Relaxed structures from a DFT study of these cases:
- bis(ethylcyclopentadienyl)ruthenium adsorbed on a full inhibitor layer of thiophene (bound by thiophene → C4H4S*; 2.5 per nm²) on bare Ru(0001)
- the reaction Ru(EtCp)2 → C14H17Ru* + H* (by C-H scission; Ru(EtCp)2 = bis(ethylcyclopentadienyl)ruthenium) at a full inhibitor layer of thiophene (bound by thiophene → C4H4S*; 2.5 per nm²) on bare Ru(0001)
- bis(ethylcyclopentadienyl)ruthenium adsorbed on a full inhibitor layer of thiophene (bound by thiophene → C4H4S*; 2.5 per nm²), less one molecule per cell, on bare Ru(0001)
- the reaction Ru(EtCp)2 → C14H17Ru* + H* (by C-H scission; Ru(EtCp)2 = bis(ethylcyclopentadienyl)ruthenium) at a full inhibitor layer of thiophene (bound by thiophene → C4H4S*; 2.5 per nm²), less one molecule per cell, on bare Ru(0001)

They can include metastable forms and reference structures, such as a clean host or a free molecule. Learned potentials proposed many of the starting structures, and made any amorphous part.

A slab (C26H30Ru101S3), relaxed in r2SCAN+rVV10 with the first 50 atoms held:
160
Lattice="13.485 0 0 -6.7425 11.6784 0 0 0 27.5" pbc="T T F"
Ru 0 1.557 6
Ru 2.697 1.557 6
Ru 5.394 1.557 6
Ru 8.091 1.557 6
Ru 10.788 1.557 6
Ru -1.349 3.893 6
Ru 1.348 3.893 6
Ru 4.045 3.893 6
Ru 6.742 3.893 6
Ru 9.439 3.893 6
Ru -2.697 6.229 6
Ru 0 6.229 6
Ru 2.697 6.229 6
Ru 5.394 6.229 6
Ru 8.091 6.229 6
Ru -4.046 8.564 6
Ru -1.349 8.564 6
Ru 1.348 8.564 6
Ru 4.045 8.564 6
Ru 6.742 8.564 6
Ru -5.394 10.9 6
Ru -2.697 10.9 6
Ru 0 10.9 6
Ru 2.697 10.9 6
Ru 5.394 10.9 6
Ru 1.348 0.779 8.126
Ru 4.045 0.779 8.126
Ru 6.742 0.779 8.126
Ru 9.439 0.779 8.126
Ru 12.136 0.779 8.126
Ru 0 3.114 8.126
Ru 2.697 3.114 8.126
Ru 5.394 3.114 8.126
Ru 8.091 3.114 8.126
Ru 10.788 3.114 8.126
Ru -1.349 5.45 8.126
Ru 1.348 5.45 8.126
Ru 4.045 5.45 8.126
Ru 6.742 5.45 8.126
Ru 9.439 5.45 8.126
Ru -2.697 7.786 8.126
Ru 0 7.786 8.126
Ru 2.697 7.786 8.126
Ru 5.394 7.786 8.126
Ru 8.091 7.786 8.126
Ru -4.046 10.121 8.126
Ru -1.349 10.121 8.126
Ru 1.348 10.121 8.126
Ru 4.045 10.121 8.126
Ru 6.742 10.121 8.126
Ru 0.001 1.568 10.245
Ru 2.703 1.577 10.204
Ru 10.796 1.555 10.246
Ru 9.442 3.885 10.244
Ru -2.693 6.228 10.24
Ru 2.7 6.226 10.245
Ru 5.403 6.232 10.245
Ru 8.091 6.243 10.21
Ru 4.048 8.574 10.249
Ru -2.688 10.9 10.23
Ru -0.002 10.901 10.234
Ru 5.38 10.893 10.21
Ru 8.096 1.548 10.252
Ru 5.393 1.56 10.252
Ru -1.347 3.896 10.25
Ru 1.356 3.886 10.261
Ru 4.036 3.881 10.254
Ru 6.736 3.902 10.274
Ru -0.003 6.233 10.252
Ru -4.051 8.543 10.255
Ru -1.351 8.563 10.253
Ru 1.353 8.562 10.254
Ru 6.748 8.555 10.268
Ru -5.399 10.901 10.26
Ru 2.713 10.892 10.255
Ru 4.1 0.727 12.334
Ru 1.358 0.787 12.306
Ru 6.753 0.771 12.281
Ru 12.156 0.838 12.331
Ru -0.031 3.143 12.292
Ru 8.104 3.088 12.276
Ru 10.803 3.14 12.29
Ru -1.309 5.427 12.291
Ru 9.486 5.408 12.329
Ru 1.318 5.472 12.292
Ru 4.042 5.481 12.326
Ru 6.753 5.464 12.325
Ru 0.011 7.778 12.291
Ru 2.711 7.758 12.287
Ru 5.356 7.761 12.296
Ru -4.044 10.098 12.29
Ru -1.308 10.124 12.278
Ru 1.33 10.097 12.328
Ru 6.736 10.139 12.303
Ru 9.413 0.847 12.429
Ru 5.478 3.097 12.419
Ru -2.62 7.784 12.417
Ru 2.675 3.181 12.499
Ru 8.077 7.861 12.508
Ru 4.011 10.063 12.508
C 2.735 1.56 13.735
C 8.179 6.25 13.758
C 5.344 10.956 13.771
H 1.771 1.031 14.142
H 7.239 5.736 14.191
H 6.265 10.419 14.197
S 3.532 4.396 14.308
S -4.564 9.111 14.326
S 2.518 10.162 14.311
C 9.247 0.259 14.49
C 11.795 0.498 14.458
C 10.446 1.024 14.536
C 3.907 1.177 14.458
C 5.045 3.473 14.497
C 9.38 5.903 14.456
C -2.971 6.805 14.537
C -3.028 8.223 14.484
C 5.052 2.054 14.557
H 1.497 6.237 14.9
H 8.375 0.641 15.013
H 5.943 1.605 14.993
H 10.362 2.018 14.973
H 5.832 4.004 15.024
H -2.066 6.386 14.975
H -2.243 8.778 14.988
H 3.895 0.297 15.097
H 12.536 0.946 15.114
H 0.248 3.451 15.067
H 9.395 5.041 15.12
H 0.213 8.575 15.21
H 4.028 7.863 15.375
H 6.493 7.97 15.532
C 0.816 6.475 15.707
C 0.139 7.723 15.874
C 0.143 3.207 16.132
H 4.629 6.423 16.165
H 0.519 2.192 16.283
C 4.514 7.504 16.29
H -0.923 3.221 16.374
C 5.883 8.169 16.417
H 5.78 9.253 16.515
H 1.985 4.131 16.732
C 0.471 5.614 16.799
C 0.924 4.202 16.989
C -0.638 7.638 17.073
H 2.97 9.879 17.144
H 6.424 7.806 17.295
C 3.629 7.767 17.466
H -1.281 8.407 17.472
C -0.436 6.341 17.635
Ru 1.482 7.394 17.553
C 2.951 8.994 17.762
H 0.833 3.94 18.047
H -0.892 5.963 18.538
C 3.351 6.865 18.543
H 3.732 5.858 18.628
C 2.256 8.845 18.999
C 2.501 7.524 19.483
H 1.664 9.601 19.49
H 2.131 7.107 20.406

A slab (C26H30Ru101S3), relaxed in r2SCAN+rVV10 with the first 50 atoms held:
160
Lattice="13.485 0 0 -6.7425 11.6784 0 0 0 27.5" pbc="T T F"
Ru 0 1.557 6
Ru 2.697 1.557 6
Ru 5.394 1.557 6
Ru 8.091 1.557 6
Ru 10.788 1.557 6
Ru -1.349 3.893 6
Ru 1.348 3.893 6
Ru 4.045 3.893 6
Ru 6.742 3.893 6
Ru 9.439 3.893 6
Ru -2.697 6.229 6
Ru 0 6.229 6
Ru 2.697 6.229 6
Ru 5.394 6.229 6
Ru 8.091 6.229 6
Ru -4.046 8.564 6
Ru -1.349 8.564 6
Ru 1.348 8.564 6
Ru 4.045 8.564 6
Ru 6.742 8.564 6
Ru -5.394 10.9 6
Ru -2.697 10.9 6
Ru 0 10.9 6
Ru 2.697 10.9 6
Ru 5.394 10.9 6
Ru 1.348 0.779 8.126
Ru 4.045 0.779 8.126
Ru 6.742 0.779 8.126
Ru 9.439 0.779 8.126
Ru 12.136 0.779 8.126
Ru 0 3.114 8.126
Ru 2.697 3.114 8.126
Ru 5.394 3.114 8.126
Ru 8.091 3.114 8.126
Ru 10.788 3.114 8.126
Ru -1.349 5.45 8.126
Ru 1.348 5.45 8.126
Ru 4.045 5.45 8.126
Ru 6.742 5.45 8.126
Ru 9.439 5.45 8.126
Ru -2.697 7.786 8.126
Ru 0 7.786 8.126
Ru 2.697 7.786 8.126
Ru 5.394 7.786 8.126
Ru 8.091 7.786 8.126
Ru -4.046 10.121 8.126
Ru -1.349 10.121 8.126
Ru 1.348 10.121 8.126
Ru 4.045 10.121 8.126
Ru 6.742 10.121 8.126
Ru 0.001 1.573 10.241
Ru 2.707 1.574 10.203
Ru 8.097 1.553 10.249
Ru 10.794 1.562 10.246
Ru -1.349 3.899 10.244
Ru 1.358 3.879 10.249
Ru 4.035 3.877 10.249
Ru 9.44 3.89 10.245
Ru -2.689 6.239 10.249
Ru 0.003 6.244 10.247
Ru 2.693 6.232 10.248
Ru 5.399 6.234 10.235
Ru 8.088 6.242 10.201
Ru 4.053 8.579 10.235
Ru -2.686 10.897 10.243
Ru -0.01 10.895 10.23
Ru 2.713 10.897 10.249
Ru 5.377 10.902 10.204
Ru 5.39 1.559 10.25
Ru 6.736 3.898 10.267
Ru -4.048 8.542 10.263
Ru -1.332 8.546 10.286
Ru 1.345 8.554 10.253
Ru 6.743 8.557 10.262
Ru -5.398 10.906 10.255
Ru 4.102 0.725 12.341
Ru 1.355 0.793 12.304
Ru 6.755 0.775 12.274
Ru 12.157 0.857 12.327
Ru -0.031 3.146 12.277
Ru 8.101 3.09 12.275
Ru 10.806 3.159 12.286
Ru -1.323 5.446 12.282
Ru 1.331 5.449 12.3
Ru 9.472 5.418 12.327
Ru 4.053 5.457 12.312
Ru 6.732 5.455 12.31
Ru 2.745 7.769 12.298
Ru 5.34 7.764 12.283
Ru -4.069 10.104 12.285
Ru -1.303 10.122 12.295
Ru 1.345 10.131 12.29
Ru 6.724 10.151 12.288
Ru 9.412 0.855 12.433
Ru 5.473 3.094 12.411
Ru -2.661 7.788 12.437
Ru 2.674 3.183 12.505
Ru 8.051 7.865 12.47
Ru 4.023 10.09 12.477
Ru 0.031 7.796 12.619
H 1.464 6.955 13.364
C 2.729 1.555 13.735
C 8.105 6.247 13.713
C 5.337 10.989 13.766
H 1.763 1.026 14.138
H 7.15 5.724 14.137
H 6.261 10.463 14.19
S 3.548 4.393 14.323
S -4.73 9.149 14.303
S 2.519 10.179 14.251
C 9.238 0.267 14.493
C 11.78 0.527 14.457
C 10.427 1.043 14.547
C 3.897 1.163 14.462
C 5.051 3.45 14.497
C 9.282 5.922 14.451
C -3.199 8.275 14.48
C 5.046 2.032 14.56
C -3.113 6.864 14.551
H 0.759 5.244 14.68
C -0.018 7.962 14.728
H -1.602 4.502 14.847
H 8.357 0.628 15.016
H 5.937 1.577 14.988
H 10.336 2.032 14.994
H 5.849 3.973 15.016
H -2.212 6.494 15.015
H 4.355 7.119 15.037
H -2.435 8.843 14.991
H -0.306 10.165 15.014
H 3.881 0.279 15.097
H 12.521 0.975 15.115
H 9.3 5.066 15.123
H 4.833 8.799 15.193
C -0.31 9.174 15.457
C 0.226 5.434 15.622
C -0.952 4.467 15.73
C -0.101 6.9 15.726
H 6.771 7.38 15.737
H -0.582 3.441 15.802
C 4.659 7.884 15.762
H 0.94 5.189 16.412
C 5.954 7.453 16.456
H -1.561 4.675 16.615
Ru 1.314 8.268 16.661
C 3.573 8.113 16.759
C -0.744 8.87 16.787
H 5.829 6.483 16.945
C -0.631 7.457 16.945
H 3.473 10.339 16.948
H 6.244 8.177 17.221
C 3.159 9.369 17.306
H 3.053 6.027 17.362
C 2.936 7.09 17.526
H -1.103 9.571 17.526
H -0.866 6.897 17.841
C 2.296 9.127 18.412
C 2.166 7.71 18.557
H 1.829 9.874 19.034
H 1.575 7.201 19.304

A slab (C26H30Ru101S3), relaxed in r2SCAN+rVV10 with the first 50 atoms held:
160
Lattice="13.485 0 0 -6.7425 11.6784 0 0 0 27.5" pbc="T T F"
Ru 0 1.557 6
Ru 2.697 1.557 6
Ru 5.394 1.557 6
Ru 8.091 1.557 6
Ru 10.788 1.557 6
Ru -1.349 3.893 6
Ru 1.348 3.893 6
Ru 4.045 3.893 6
Ru 6.742 3.893 6
Ru 9.439 3.893 6
Ru -2.697 6.229 6
Ru 0 6.229 6
Ru 2.697 6.229 6
Ru 5.394 6.229 6
Ru 8.091 6.229 6
Ru -4.046 8.564 6
Ru -1.349 8.564 6
Ru 1.348 8.564 6
Ru 4.045 8.564 6
Ru 6.742 8.564 6
Ru -5.394 10.9 6
Ru -2.697 10.9 6
Ru 0 10.9 6
Ru 2.697 10.9 6
Ru 5.394 10.9 6
Ru 1.348 0.779 8.126
Ru 4.045 0.779 8.126
Ru 6.742 0.779 8.126
Ru 9.439 0.779 8.126
Ru 12.136 0.779 8.126
Ru 0 3.114 8.126
Ru 2.697 3.114 8.126
Ru 5.394 3.114 8.126
Ru 8.091 3.114 8.126
Ru 10.788 3.114 8.126
Ru -1.349 5.45 8.126
Ru 1.348 5.45 8.126
Ru 4.045 5.45 8.126
Ru 6.742 5.45 8.126
Ru 9.439 5.45 8.126
Ru -2.697 7.786 8.126
Ru 0 7.786 8.126
Ru 2.697 7.786 8.126
Ru 5.394 7.786 8.126
Ru 8.091 7.786 8.126
Ru -4.046 10.121 8.126
Ru -1.349 10.121 8.126
Ru 1.348 10.121 8.126
Ru 4.045 10.121 8.126
Ru 6.742 10.121 8.126
Ru 0.005 1.573 10.239
Ru 2.706 1.576 10.203
Ru 8.096 1.552 10.248
Ru 10.796 1.561 10.24
Ru -1.35 3.893 10.239
Ru 4.037 3.876 10.248
Ru 9.441 3.888 10.242
Ru -2.689 6.229 10.248
Ru 5.398 6.238 10.249
Ru 8.088 6.243 10.203
Ru 1.337 8.565 10.246
Ru -2.685 10.9 10.238
Ru -0.006 10.898 10.23
Ru 2.712 10.896 10.249
Ru 5.382 10.895 10.201
Ru 5.393 1.558 10.25
Ru 1.363 3.881 10.263
Ru 6.734 3.901 10.265
Ru -0.003 6.246 10.252
Ru 2.696 6.231 10.267
Ru -4.05 8.539 10.257
Ru -1.344 8.555 10.27
Ru 4.043 8.574 10.267
Ru 6.745 8.558 10.255
Ru -5.397 10.902 10.253
Ru 4.108 0.717 12.341
Ru 1.357 0.784 12.299
Ru 6.762 0.773 12.279
Ru 12.163 0.85 12.319
Ru -0.031 3.118 12.27
Ru 8.099 3.093 12.27
Ru 10.804 3.15 12.287
Ru -1.334 5.43 12.275
Ru 9.473 5.412 12.33
Ru 1.326 5.451 12.289
Ru 6.747 5.451 12.314
Ru 2.697 7.792 12.318
Ru 5.37 7.778 12.306
Ru -4.058 10.097 12.28
Ru -1.306 10.123 12.284
Ru 1.356 10.135 12.305
Ru 6.727 10.145 12.29
Ru 9.419 0.859 12.415
Ru 5.477 3.093 12.39
Ru 4.045 5.443 12.356
Ru -2.651 7.783 12.418
Ru 0.045 7.78 12.447
Ru 2.676 3.162 12.513
Ru 8.061 7.862 12.483
Ru 4.028 10.103 12.491
H 4.026 7.009 13.342
C 2.721 1.528 13.737
C 8.121 6.25 13.734
C 5.353 10.995 13.772
H 1.75 0.993 14.131
H 7.171 5.729 14.159
H 6.27 10.457 14.195
S 3.584 4.313 14.342
S -4.657 9.138 14.308
S 2.554 10.235 14.278
H 1.13 5.143 14.402
C 9.274 0.325 14.487
C 11.816 0.545 14.452
C 3.881 1.111 14.465
C 10.474 1.086 14.531
C 5.049 1.949 14.549
C 5.081 3.369 14.488
H -0.618 4.867 14.467
C 9.306 5.913 14.454
C -3.066 6.833 14.535
C -3.128 8.249 14.472
C 0.209 7.762 14.562
H 8.401 0.706 15.01
H 5.938 1.472 14.96
H 10.397 2.083 14.961
H 5.886 3.875 15.013
H -2.168 6.436 14.992
H -2.348 8.804 14.977
H 3.855 0.216 15.081
H 12.566 0.993 15.101
H 9.32 5.056 15.123
C 0.249 5.207 15.077
H 4.973 8.507 15.113
H -0.035 9.935 15.066
H 4.924 6.76 15.293
C -0.067 8.906 15.4
C 0.074 6.626 15.462
H 0.681 3.218 15.776
C 4.972 7.699 15.851
H 7.136 7.623 16.025
C 0.455 4.202 16.195
Ru 1.514 7.856 16.542
C -0.454 7.066 16.724
C 6.265 7.739 16.673
C 3.787 7.806 16.746
C -0.529 8.49 16.688
H -0.443 4.109 16.812
H 1.287 4.503 16.834
H 3.529 10.007 17.029
H 3.382 5.664 17.218
H 6.363 8.69 17.202
C 3.258 9.003 17.321
C 3.174 6.705 17.421
H 6.274 6.94 17.418
H -0.875 9.134 17.484
H -0.724 6.433 17.558
C 2.311 7.219 18.435
C 2.362 8.647 18.371
H 1.817 9.331 19.003
H 1.719 6.635 19.125
